Relaxed structures: InP/Ge on In0.75Ga0.25P(110)

Each layer is strained to the substrate's lattice, and an alloy is one quasirandom cell.

Bulk InP, strained in its (110) plane (InP), relaxed in r2SCAN+rVV10:
{"group": "Imm2", "cell": {"a": 4.082, "b": 4.22, "c": 5.773}, "sites": [["In", "2a", 0, 0, 0.0031], ["P", "2b", 0, 0.5, 0.2469]]}

A superlattice of the two layers (16 Ge, 8 In and 8 P atoms), relaxed in r2SCAN:
32
Lattice="4.0821 0 0 0 5.773 0 0 0 32.742" pbc="T T T"
P 2.041 4.177 1.014
In 0 5.705 1.027
In 2.041 2.733 3.136
P 0 1.253 3.193
P 2.041 4.145 5.251
In 0 5.625 5.299
P 0 1.261 7.404
In 2.041 2.74 7.367
P 2.041 4.147 9.477
In 0 5.627 9.514
P 0 1.258 11.63
In 2.041 2.738 11.581
P 2.041 4.139 13.688
In 0 5.62 13.745
P 0 1.291 15.866
In 2.041 2.819 15.854
Ge 0 0.093 17.889
Ge 2.041 4.469 17.882
Ge 0 1.632 19.826
Ge 2.041 3.049 19.875
Ge 0 0.152 21.81
Ge 2.041 4.5 21.856
Ge 0 1.613 23.8
Ge 2.041 3.039 23.837
Ge 0 0.152 25.785
Ge 2.041 4.499 25.823
Ge 0 1.613 27.767
Ge 2.041 3.038 27.813
Ge 0 0.163 29.748
Ge 2.041 4.518 29.797
Ge 0 1.582 31.741
Ge 2.041 2.979 31.733
